Relaxed structures from a DFT study of these cases:
- an O vacancy near the interface of amorphous Al2O3 on amorphous InGaZn4O7
- an O vacancy with added N near the interface of amorphous Al2O3 on amorphous InGaZn4O7

They can include metastable forms and reference structures, such as a clean host or a free molecule. Learned potentials proposed many of the starting structures, and made any amorphous part.

A periodic cell (Al52Ga11In11NO154Zn44, charge +1), relaxed in HSE06:
273
Lattice="11 0 0 0 11 0 0 0 25.5228" pbc="T T T"
Al 3.624 1.34 0.029
Zn 3.571 4.364 0.06
Zn 0.557 1.337 0.181
O 5.517 3.884 0.178
O 8.561 7.768 0.184
Al 10.694 4.588 0.332
Zn 2.296 6.92 0.282
Zn 10.524 7.905 0.441
Zn 5.088 8.646 0.371
Ga 6.645 0.508 0.5
O 7.003 9.739 0.581
In 7.578 5.843 0.675
O 3.192 8.816 0.76
Zn 8.609 2.333 1.395
O 2.998 5.611 1.433
O 6.005 7.218 1.427
O 3.952 1.891 1.678
O 10.423 1.582 1.817
O 6.86 1.388 2.099
O 7.758 3.999 2.076
O 10.864 4.495 2.114
O 0.826 7.627 2.111
In 7.724 8.467 2.129
In 5.709 3.223 2.277
Zn 4.453 6.547 2.38
Zn 1.344 5.739 2.546
O 8.642 6.607 2.562
Zn 2.338 8.901 2.578
Zn 10.661 10.923 2.771
Ga 3.039 0.996 3.015
O 9.505 9.377 2.979
O 1.659 10.71 3.013
Zn 0.32 2.828 3.156
O 4.881 4.913 3.328
Zn 10.475 7.718 3.558
O 3.773 7.941 3.618
In 8.908 4.858 3.655
O 6.932 9.582 3.676
O 4.389 0.037 3.805
Zn 6.309 0.651 3.824
O 2.171 2.475 3.791
O 5.485 2.553 4.383
O 1.934 5.51 4.432
Zn 5.211 9.022 4.446
In 3.418 3.915 4.632
Ga 8.635 10.022 4.623
O 10.191 3.442 4.695
O 10.264 0.192 4.777
Zn 5.739 5.807 4.85
O 0.93 8.445 4.873
O 9.924 6.364 5.046
Zn 1.073 10.406 5.043
Zn 2.604 7.338 5.087
O 7.651 0.455 5.342
O 7.55 5.065 5.293
O 6.352 7.432 5.628
Zn 4.242 0.634 5.654
In 0.363 4.905 5.731
Zn 9.386 1.601 5.901
O 8.936 8.685 5.866
Ga 8.128 6.9 5.97
O 4.618 4.712 6.089
O 2.392 0.29 6.158
In 6.411 3.309 6.183
O 4.914 9.815 6.214
O 1.784 3.636 6.636
In 10.788 8.058 6.616
Zn 6.553 10.865 6.843
O 3.27 7.709 6.856
O 5.341 1.526 7.02
Zn 1.466 1.716 6.962
O 8.15 2.517 7.13
Zn 5.357 8.184 7.253
Zn 2.922 9.651 7.32
O 0.532 6.236 7.419
O 10.661 1.499 7.548
O 0.909 9.399 7.654
O 8.641 6.919 7.808
Zn 4.658 5.261 7.964
O 6.207 4.136 8.205
Zn 2.28 6.895 8.272
O 6.662 9.647 8.324
Zn 9.691 2.898 8.523
Ga 1.954 3.877 8.486
Zn 4.212 1.296 8.569
Zn 0.04 10.853 8.55
O 5.515 6.882 8.678
O 2.504 2.141 8.845
Zn 6.988 2.469 8.788
Zn 7.248 5.669 8.948
Zn 10.187 5.79 8.913
O 3.834 10.374 9
O 3.074 5.165 9.094
In 8.18 8.563 9.177
O 0.369 4.026 9.368
O 8.78 4.482 9.36
O 9.501 10.116 9.559
O 5.681 1.476 9.928
Zn 5.654 10.355 9.945
O 2.494 7.682 9.988
O 8.536 2.049 10.075
O 1.01 0.04 10.241
O 10.513 7.105 10.295
O 7.479 7.11 10.479
Zn 5.473 7.417 10.539
In 2.618 9.676 10.589
Ga 8.512 0.325 10.651
In 2.085 1.738 10.925
O 7.259 10.068 11.041
Ga 8.454 3.708 11.12
Ga 1.131 7.219 11.124
Zn 3.455 5.128 11.159
O 6.646 4.036 11.299
Zn 0.353 4.431 11.303
Zn 10.646 9.851 11.331
Ga 5.426 2.619 11.363
O 3.659 3.196 11.373
O 4.613 9.099 11.598
Zn 8.992 6.966 11.718
O 9.598 4.991 11.861
O 3.047 0.275 12.008
O 4.926 6.166 11.956
O 1.133 8.809 12.028
O 9.579 0.29 12.149
O 0.631 2.671 12.091
O 1.703 5.699 12.083
O 9.38 8.648 12.645
O 5.733 0.477 12.84
Zn 6.51 5.334 12.784
Al 4.349 10.463 12.753
O 8.6 2.723 12.912
Ga 10.191 1.79 12.976
Zn 7.748 9.711 12.957
N 5.714 1.871 13.118
Zn 4.741 7.644 13.21
O 8.014 6.266 13.642
Zn 10.982 8.544 13.708
Zn 9.658 5.281 13.813
O 2.974 7.4 13.932
Zn 4.387 3.05 14.034
Al 1.985 5.937 14.033
Ga 7.224 2.505 14.139
Zn 1.328 2.914 14.113
O 6.351 8.362 14.075
O 2.756 4.245 14.175
O 0.332 1.219 14.274
O 0.25 6.652 14.263
O 6.253 4.13 14.404
O 4.165 9.81 14.4
O 10.614 3.855 14.529
O 7.32 10.559 14.687
O 1.232 9.563 14.842
Al 7.632 7.426 14.952
Al 2.812 8.791 15.001
Al 5.799 9.797 15.273
Al 0.431 0.001 15.502
O 7.862 1.903 15.789
O 9.107 7.896 15.806
O 4.182 2.815 15.93
Al 8.183 0.192 16.024
Al 6.094 4.946 16.005
O 4.407 5.459 16.05
O 1.858 5.853 15.961
O 9.79 10.482 15.987
Al 0.271 6.691 16.078
Al 10.81 3.851 16.243
Al 3.007 4.242 16.151
O 6.819 6.518 16.197
O 1.478 3.183 16.288
O 5.311 0.115 16.567
O 3.176 8.256 16.62
O 10.179 5.482 16.732
O 6.359 8.907 16.716
O 1.013 0.508 16.989
O 7.471 4.235 16.967
Al 9.812 8.99 16.959
Al 4.776 1.697 17.114
O 0.386 8.165 17.083
O 9.844 2.929 17.305
Al 3.514 6.362 17.41
Al 7.964 2.575 17.519
Al 1.635 1.956 17.581
O 7.741 0.002 17.744
Al 8.646 5.364 17.658
Al 6.42 7.47 17.807
O 3.095 4.603 17.942
Al 1.958 8.568 17.893
O 3.282 1.497 18.046
Al 6.096 10.223 17.989
O 6.107 2.424 18.105
O 5.03 6.519 18.416
O 7.773 6.587 18.581
O 2.418 7.077 18.636
O 9.513 9.427 18.66
O 2.258 9.979 18.854
O 1.071 2.901 18.953
O 8.754 1.894 19.091
O 5.972 8.799 19.09
Al 8.94 0.128 19.243
Al 10.18 3.051 19.16
O 9.163 4.563 19.195
O 5.134 0.138 19.329
Al 3.362 0.278 19.298
Al 2.5 4.132 19.516
Al 5.716 3.086 19.689
O 3.942 3.089 20.143
O 6.437 4.673 20.055
O 1.129 5.25 20.081
Al 5.179 5.912 20.074
O 0.738 8.38 20.128
Al 10.006 8.49 20.062
Al 8.139 5.627 20.203
O 10.686 0.244 20.256
Al 2.034 6.901 20.347
Al 1.185 10.113 20.433
O 9.308 6.997 20.478
O 3.565 5.558 20.647
Al 5.051 8.616 20.586
O 7.772 10.777 20.562
O 2.454 0.376 20.805
Al 6.132 0.33 20.885
O 10.526 3.001 20.98
O 3.319 8.305 20.973
O 5.937 2.062 21.117
O 5.861 7.126 21.191
Al 0.553 4.347 21.446
O 9.537 9.179 21.648
Al 10.762 1.396 21.686
O 5.299 9.97 21.659
Al 4.316 2.612 21.859
O 2.165 3.768 22.064
O 8.349 5.56 22.053
O 1.83 6.62 22.143
Al 9.022 7.304 22.2
Al 8.419 10.47 22.231
O 0.946 10.062 22.361
O 9.245 1.108 22.53
Al 3.282 5.317 22.52
Al 2.361 0.305 22.588
Al 2.976 8.055 22.739
O 3.983 1.131 22.764
O 4.723 4.068 22.832
O 1.084 1.597 22.945
O 6.839 0.323 22.971
O 10.765 4.825 22.971
O 7.625 7.945 23.01
Al 5.977 7.207 23.092
O 4.212 6.819 23.165
O 10.427 7.49 23.282
O 7.557 3.376 23.409
Al 8.944 4.591 23.36
Al 10.618 9.301 23.379
Al 5.071 10.553 23.384
Al 7.906 1.654 23.54
O 3.259 9.84 23.483
Al 0.803 6.352 23.648
Al 1.654 3.256 23.774
O 8.964 9.94 23.897
Al 6.046 4.216 24.019
O 2.287 5.094 24.106
O 5.755 8.866 24.094
O 6.54 5.878 24.23
O 1.925 7.873 24.198
Al 7.7 8.889 24.562
O 3.025 2.725 24.749
Al 2.115 9.565 24.998
O 5.051 0.405 25.08
O 0.399 3.165 25.092
O 9.073 4.74 25.14
O 0.298 9.54 25.085
O 8.017 1.472 25.265
O 0.355 6.156 25.424
O 2.181 0.312 25.51

A periodic cell (Al52Ga11In11NO154Zn44, charge +1), relaxed in HSE06:
273
Lattice="11 0 0 0 11 0 0 0 25.5228" pbc="T T T"
Al 3.632 1.344 0.029
Zn 3.578 4.375 0.053
Zn 0.562 1.337 0.175
O 5.524 3.889 0.176
O 8.567 7.77 0.182
Al 10.701 4.587 0.329
Zn 2.289 6.939 0.304
Zn 10.53 7.908 0.423
Zn 5.096 8.649 0.368
Ga 6.652 0.511 0.502
O 7.011 9.742 0.579
In 7.584 5.844 0.667
O 3.204 8.828 0.764
Zn 8.614 2.333 1.396
O 3.003 5.614 1.43
O 6.014 7.217 1.426
O 3.961 1.888 1.681
O 10.426 1.579 1.812
O 6.868 1.386 2.104
O 7.761 4.005 2.064
O 10.868 4.492 2.112
O 0.845 7.623 2.099
In 7.731 8.468 2.122
In 5.714 3.222 2.272
Zn 4.46 6.545 2.376
Zn 1.353 5.729 2.545
O 8.66 6.611 2.563
Zn 2.35 8.904 2.58
Zn 10.656 10.919 2.76
Ga 3.043 0.992 3.014
O 9.51 9.37 2.977
O 1.659 10.709 3.009
Zn 0.321 2.82 3.152
O 4.873 4.907 3.323
Zn 10.473 7.702 3.528
In 8.91 4.851 3.644
O 3.781 7.937 3.618
O 6.94 9.582 3.67
O 4.385 0.036 3.817
Zn 6.303 0.659 3.837
O 2.17 2.467 3.787
O 5.504 2.559 4.372
O 1.934 5.5 4.432
Zn 5.235 8.998 4.448
In 3.417 3.901 4.63
Ga 8.631 10.016 4.623
O 10.184 3.435 4.684
O 10.254 0.188 4.769
Zn 5.733 5.787 4.846
O 0.929 8.438 4.857
O 9.928 6.363 5.042
Zn 1.058 10.399 5.022
Zn 2.603 7.329 5.075
O 7.551 5.058 5.281
O 7.647 0.443 5.357
O 6.339 7.416 5.621
Zn 4.22 0.577 5.674
In 0.359 4.883 5.722
Zn 9.367 1.584 5.912
Ga 8.12 6.884 5.941
O 8.919 8.679 5.875
O 4.609 4.701 6.089
O 2.365 0.25 6.17
In 6.401 3.291 6.187
O 4.951 9.789 6.214
O 1.768 3.605 6.626
In 10.786 8.025 6.584
O 3.24 7.713 6.853
Zn 6.551 10.855 6.866
O 5.321 1.51 7.005
Zn 1.443 1.683 6.979
O 8.136 2.512 7.141
Zn 5.316 8.164 7.251
Zn 2.848 9.628 7.341
O 0.525 6.209 7.41
O 10.632 1.476 7.554
O 0.839 9.373 7.679
O 8.637 6.882 7.777
Zn 4.643 5.238 7.97
O 6.195 4.127 8.204
Zn 2.263 6.868 8.266
O 6.677 9.664 8.382
Zn 9.668 2.889 8.532
Ga 1.936 3.86 8.473
Zn 4.192 1.276 8.557
Zn 10.967 10.833 8.572
O 5.508 6.87 8.673
O 2.482 2.122 8.826
Zn 6.971 2.467 8.809
Zn 7.231 5.672 8.931
Zn 10.187 5.762 8.913
O 3.825 10.345 8.959
O 3.054 5.147 9.085
In 8.229 8.527 9.079
O 0.345 4.003 9.354
O 8.747 4.495 9.368
O 9.416 10.124 9.626
O 5.645 1.468 9.908
O 2.493 7.668 9.974
Zn 5.647 10.347 9.96
O 8.529 2.064 10.086
O 0.999 0.027 10.222
O 10.511 7.104 10.269
O 7.481 7.18 10.462
Zn 5.473 7.434 10.538
In 2.619 9.665 10.555
Ga 8.481 0.364 10.741
In 2.067 1.735 10.906
Ga 8.431 3.705 11.131
Ga 1.126 7.217 11.112
Zn 3.463 5.114 11.169
O 3.645 3.183 11.348
Zn 0.341 4.421 11.294
Zn 10.653 9.87 11.337
O 7.089 10.365 11.286
Ga 5.393 2.542 11.392
O 6.618 3.973 11.364
O 4.621 9.098 11.586
Zn 8.993 6.971 11.701
O 9.587 4.993 11.845
O 3.129 0.276 11.886
O 4.932 6.173 11.951
O 1.146 8.809 12.013
O 0.651 2.68 12.098
O 1.687 5.688 12.062
O 9.644 0.327 12.16
O 9.395 8.663 12.607
Zn 6.517 5.354 12.785
Al 4.324 10.439 12.772
O 8.616 2.737 12.931
Ga 10.218 1.821 13.011
Zn 7.756 9.657 12.993
N 5.694 1.909 13.186
Zn 4.738 7.645 13.234
O 5.343 0.594 13.521
O 8.036 6.29 13.627
Zn 10.986 8.551 13.688
Zn 9.654 5.265 13.8
O 2.952 7.348 13.918
Zn 4.45 3.204 14.046
Al 1.942 5.915 14.016
Zn 1.375 2.899 14.123
O 6.384 8.369 14.052
Ga 7.24 2.543 14.153
O 2.769 4.26 14.165
O 0.219 6.657 14.229
O 0.384 1.21 14.276
O 6.315 4.199 14.436
O 4.156 9.663 14.38
O 10.639 3.846 14.512
O 7.388 10.533 14.702
O 1.236 9.535 14.849
Al 7.649 7.441 14.949
Al 2.797 8.716 15.01
Al 5.798 9.867 15.239
Al 0.464 10.993 15.506
O 7.866 1.915 15.796
O 9.139 7.908 15.795
O 4.22 2.878 15.937
O 1.791 5.823 15.929
Al 8.213 0.206 16.03
Al 6.097 4.979 16.035
O 4.407 5.506 16.05
Al 0.226 6.71 16.048
O 9.822 10.501 16.009
Al 10.832 3.872 16.232
Al 3.005 4.279 16.153
O 6.857 6.537 16.212
O 1.497 3.185 16.282
O 5.311 0.142 16.556
O 3.16 8.209 16.636
O 10.151 5.489 16.705
O 6.326 8.925 16.695
O 1.051 0.505 16.989
O 7.46 4.246 16.995
Al 9.825 9.003 16.965
Al 4.788 1.728 17.101
O 0.386 8.157 17.094
O 9.862 2.944 17.294
Al 3.542 6.394 17.433
Al 7.973 2.589 17.522
Al 1.649 1.965 17.575
O 7.748 0.002 17.743
Al 8.64 5.382 17.656
Al 6.436 7.5 17.807
O 3.1 4.635 17.939
Al 1.949 8.557 17.913
O 3.299 1.518 18.039
Al 6.093 10.236 17.969
O 6.12 2.423 18.114
O 5.058 6.531 18.425
O 7.786 6.609 18.592
O 2.437 7.081 18.661
O 9.519 9.433 18.664
O 1.085 2.913 18.946
O 2.272 9.982 18.85
O 8.772 1.901 19.081
Al 10.194 3.064 19.148
O 5.988 8.817 19.088
Al 8.945 0.135 19.24
O 9.175 4.575 19.188
O 5.138 0.142 19.322
Al 3.37 0.289 19.285
Al 2.51 4.144 19.51
Al 5.728 3.095 19.691
O 3.951 3.104 20.138
O 6.452 4.68 20.061
O 1.144 5.256 20.088
Al 5.197 5.922 20.082
O 0.75 8.39 20.121
Al 10.018 8.497 20.065
Al 8.157 5.636 20.203
O 10.697 0.249 20.255
Al 2.049 6.906 20.361
Al 1.198 10.122 20.428
O 9.332 7 20.485
Al 5.062 8.628 20.583
O 7.782 10.79 20.564
O 3.582 5.568 20.655
O 2.465 0.388 20.797
Al 6.137 0.336 20.87
O 10.538 3.006 20.972
O 3.332 8.314 20.982
O 5.939 2.066 21.117
O 5.874 7.141 21.194
Al 0.566 4.347 21.446
Al 10.77 1.402 21.681
O 9.547 9.186 21.651
O 5.31 9.981 21.657
Al 4.316 2.62 21.855
O 2.18 3.768 22.065
O 8.36 5.566 22.054
O 1.842 6.628 22.151
Al 9.036 7.308 22.204
Al 8.426 10.479 22.232
O 0.96 10.065 22.357
O 9.255 1.115 22.531
Al 3.295 5.321 22.523
Al 2.372 0.31 22.582
Al 2.991 8.062 22.747
O 3.989 1.139 22.765
O 4.732 4.072 22.832
O 1.091 1.6 22.942
O 6.85 0.326 22.98
O 10.777 4.827 22.97
O 7.638 7.949 23.012
Al 5.988 7.213 23.091
O 4.224 6.822 23.17
O 10.441 7.496 23.287
O 7.567 3.38 23.408
Al 8.955 4.593 23.356
Al 10.629 9.309 23.374
Al 5.082 10.564 23.382
Al 7.916 1.658 23.542
O 3.269 9.846 23.485
Al 0.818 6.354 23.652
Al 1.664 3.258 23.774
O 8.976 9.946 23.898
Al 6.056 4.218 24.016
O 2.294 5.096 24.105
O 5.765 8.872 24.092
O 6.549 5.881 24.227
O 1.939 7.877 24.206
Al 7.708 8.896 24.559
O 3.032 2.73 24.753
Al 2.126 9.572 24.999
O 5.06 0.41 25.08
O 0.405 3.166 25.09
O 9.082 4.743 25.136
O 0.308 9.548 25.082
O 8.023 1.476 25.267
O 0.36 6.156 25.424
O 2.189 0.317 25.514

A periodic cell (Al52Ga11In11NO154Zn44, net moment 1 μB), relaxed in HSE06:
273
Lattice="11 0 0 0 11 0 0 0 25.5228" pbc="T T T"
Al 3.627 1.338 0.028
Zn 3.576 4.382 0.035
Zn 0.564 1.337 0.172
O 5.522 3.873 0.16
O 8.57 7.754 0.161
Al 10.698 4.581 0.324
Zn 2.248 6.968 0.355
Zn 10.526 7.901 0.419
Zn 5.098 8.628 0.359
Ga 6.651 0.491 0.495
O 7.013 9.723 0.558
In 7.584 5.82 0.657
O 3.209 8.837 0.763
Zn 8.622 2.291 1.408
O 3.004 5.607 1.416
O 6.017 7.196 1.411
O 3.965 1.852 1.685
O 10.44 1.552 1.811
O 6.875 1.353 2.099
O 7.777 3.975 2.051
O 10.879 4.473 2.105
O 0.878 7.597 2.087
In 7.753 8.445 2.096
In 5.727 3.19 2.258
Zn 4.469 6.517 2.373
O 8.659 6.578 2.538
Zn 1.371 5.695 2.563
Zn 2.378 8.895 2.599
Zn 10.71 10.891 2.769
O 9.543 9.349 2.929
Ga 3.063 0.959 3.041
O 1.681 10.679 3.031
Zn 0.336 2.789 3.147
O 4.87 4.866 3.298
Zn 10.496 7.688 3.529
In 8.94 4.819 3.631
O 3.801 7.91 3.614
O 6.963 9.579 3.616
O 4.398 0.011 3.846
O 2.181 2.442 3.785
Zn 6.304 0.643 3.857
O 5.56 2.542 4.348
O 1.963 5.46 4.438
Zn 5.309 8.921 4.435
In 3.437 3.851 4.633
Ga 8.639 10.001 4.577
O 10.21 3.392 4.675
O 10.269 0.154 4.762
Zn 5.759 5.697 4.826
O 0.923 8.379 4.861
O 9.967 6.299 5.007
Zn 2.609 7.312 5.071
Zn 1.027 10.328 5.125
O 7.585 5.011 5.274
O 7.673 0.411 5.352
O 6.338 7.354 5.544
Zn 4.24 0.428 5.739
In 0.388 4.823 5.726
O 8.919 8.615 5.755
Zn 9.409 1.525 5.934
Ga 8.114 6.854 5.893
O 4.639 4.63 6.079
O 2.381 0.19 6.205
In 6.441 3.205 6.182
O 5.119 9.728 6.19
In 10.735 7.931 6.581
O 1.8 3.567 6.657
O 3.229 7.733 6.847
Zn 6.635 10.809 6.921
O 5.354 1.448 7.002
Zn 1.507 1.641 7.036
O 8.178 2.441 7.147
Zn 5.288 8.12 7.221
O 0.556 6.151 7.405
Zn 2.708 9.577 7.475
O 10.685 1.457 7.591
O 0.705 9.421 7.553
O 8.729 6.907 7.713
Zn 4.688 5.116 7.967
O 6.26 4.047 8.18
Zn 2.312 6.782 8.235
Zn 9.7 2.855 8.548
Ga 1.974 3.823 8.511
O 5.602 6.763 8.53
O 6.779 9.689 8.486
Zn 4.236 1.175 8.572
Zn 0.001 10.825 8.655
Zn 6.997 2.378 8.816
Zn 7.311 5.628 8.837
O 2.546 2.103 8.869
Zn 10.256 5.718 8.949
O 3.82 10.293 8.913
O 3.113 5.116 9.093
In 8.333 8.51 9.11
O 8.797 4.472 9.338
O 0.402 4.003 9.411
O 9.471 10.129 9.731
O 5.675 1.418 9.919
O 2.381 7.708 9.872
O 8.569 2.052 10.092
Zn 5.713 10.263 10.117
O 1.155 10.961 10.243
O 10.463 7.124 10.259
O 7.543 7.107 10.406
Zn 5.53 7.286 10.393
In 2.84 9.597 10.677
Ga 8.554 0.388 10.854
In 2.143 1.681 10.959
Ga 8.435 3.691 11.114
Ga 1.095 7.251 11.069
Zn 3.477 5.099 11.218
O 4.772 8.853 11.241
O 6.618 3.916 11.334
Ga 5.413 2.477 11.403
O 3.695 3.176 11.434
Zn 0.413 4.395 11.373
Zn 10.782 9.972 11.398
O 7.123 10.502 11.467
Zn 8.994 6.961 11.718
O 3.411 0.272 11.838
O 9.613 4.95 11.839
O 4.947 6.144 11.936
O 1.193 8.805 12.038
O 0.74 2.656 12.146
O 1.712 5.758 12.056
O 9.794 0.424 12.192
O 9.403 8.654 12.646
Zn 6.479 5.303 12.767
O 8.507 2.681 12.918
Zn 4.735 7.847 12.977
Zn 7.754 9.585 13.044
N 5.659 1.589 13.148
Ga 10.216 1.971 13.124
Al 4.101 0.477 13.41
O 8.006 6.233 13.62
Zn 0.025 8.584 13.688
Zn 9.672 5.275 13.793
O 3.013 7.52 13.883
Al 2.011 6.059 14.025
Ga 7.142 2.413 14.128
Zn 1.584 2.731 14.131
Zn 4.361 3.258 14.11
O 6.339 8.323 14.109
O 3.234 1.696 14.243
O 2.772 4.43 14.232
O 0.23 6.681 14.228
O 6.192 4.082 14.344
O 0.248 1.255 14.414
O 10.606 3.765 14.402
O 4.213 9.966 14.368
O 7.238 10.609 14.647
O 1.248 9.623 14.847
Al 7.572 7.317 14.975
Al 2.854 8.893 14.961
Al 5.793 9.761 15.266
Al 0.391 0.009 15.561
O 7.837 1.885 15.784
O 9.036 7.848 15.845
Al 8.144 0.177 16.003
O 4.358 5.696 16.026
O 1.816 5.984 15.975
Al 0.199 6.715 16.048
O 9.741 10.437 15.976
Al 10.803 3.804 16.121
Al 5.909 4.784 16.067
O 4.609 3.247 16.178
Al 2.978 4.446 16.155
O 6.831 6.376 16.243
O 1.529 3.256 16.265
O 5.341 0.164 16.566
O 10.11 5.437 16.592
O 3.178 8.384 16.604
O 6.331 8.886 16.712
O 7.41 4.16 16.975
Al 9.745 8.969 16.969
O 0.943 0.545 17.058
Al 4.865 1.782 17.127
O 0.339 8.184 17.07
O 9.883 2.899 17.245
Al 3.527 6.497 17.423
Al 1.643 2.005 17.536
Al 7.993 2.551 17.521
Al 8.556 5.374 17.54
O 7.745 10.977 17.737
Al 6.429 7.455 17.805
Al 1.922 8.639 17.844
O 3.078 4.735 17.94
O 3.307 1.534 17.951
Al 6.085 10.234 17.982
O 6.196 2.337 18.214
O 5.033 6.56 18.452
O 7.79 6.596 18.576
O 2.425 7.186 18.637
O 9.504 9.425 18.672
O 2.225 10.028 18.841
O 1.113 2.941 18.93
O 8.818 1.886 19.066
Al 10.217 3.074 19.096
O 9.173 4.569 19.095
O 6.004 8.816 19.093
Al 8.95 0.128 19.235
Al 3.338 0.331 19.249
O 5.097 0.125 19.325
Al 2.523 4.184 19.491
Al 5.755 3.095 19.724
O 3.96 3.108 20.106
O 6.463 4.688 20.059
O 1.147 5.288 20.076
Al 5.201 5.925 20.089
Al 10.018 8.498 20.065
Al 8.193 5.62 20.151
O 0.743 8.406 20.15
O 10.685 0.245 20.264
Al 2.039 6.951 20.341
Al 1.189 10.141 20.423
O 9.348 6.989 20.467
O 3.581 5.572 20.643
Al 5.058 8.634 20.575
O 7.77 10.81 20.557
O 2.457 0.413 20.787
Al 6.116 0.338 20.857
O 10.54 3.022 20.937
O 3.33 8.324 20.979
O 5.915 2.06 21.146
O 5.866 7.148 21.198
Al 0.579 4.352 21.421
O 9.528 9.181 21.643
Al 10.755 1.422 21.664
O 5.311 9.982 21.658
Al 4.27 2.625 21.844
O 2.196 3.755 22.04
O 8.38 5.543 22.021
O 1.848 6.633 22.139
Al 9.037 7.291 22.187
Al 8.42 10.486 22.223
O 0.958 10.071 22.358
O 9.247 1.126 22.523
Al 3.292 5.326 22.508
Al 2.359 0.315 22.576
Al 2.993 8.058 22.746
O 3.968 1.143 22.767
O 4.723 4.072 22.818
O 1.077 1.612 22.926
O 6.85 0.316 22.99
O 10.793 4.81 22.955
O 7.644 7.924 23.008
Al 5.987 7.206 23.084
O 4.223 6.815 23.165
Al 8.962 4.581 23.337
O 10.447 7.487 23.266
O 7.566 3.374 23.397
Al 10.626 9.301 23.363
Al 5.079 10.559 23.379
Al 7.909 1.654 23.543
O 3.268 9.84 23.477
Al 0.829 6.35 23.646
Al 1.655 3.261 23.763
O 8.976 9.941 23.886
Al 6.051 4.208 24.001
O 2.285 5.083 24.082
O 5.763 8.859 24.079
O 6.548 5.868 24.213
O 1.948 7.863 24.211
Al 7.71 8.885 24.544
O 3.019 2.728 24.758
Al 2.127 9.565 24.991
O 5.056 0.404 25.074
O 0.398 3.16 25.082
O 9.085 4.739 25.116
O 0.307 9.53 25.073
O 8.022 1.466 25.265
O 0.354 6.149 25.412
O 2.181 0.313 25.489
